Relaxed crystal structures

Ba3In2P4 (C2/c), relaxed in r2SCAN+rVV10:
{"group": "C2/c", "cell": {"a": 14.001, "b": 10.878, "c": 7.074, "beta": 90.1}, "sites": [["Ba", "4e", 0, 0.0993, 0.25], ["Ba", "8f", 0.1225, 0.3708, 0.544], ["In", "8f", 0.2036, 0.1224, 0.9156], ["P", "8f", 0.1164, 0.3252, 0.0272], ["P", "8f", 0.1581, 0.0857, 0.5679]]}
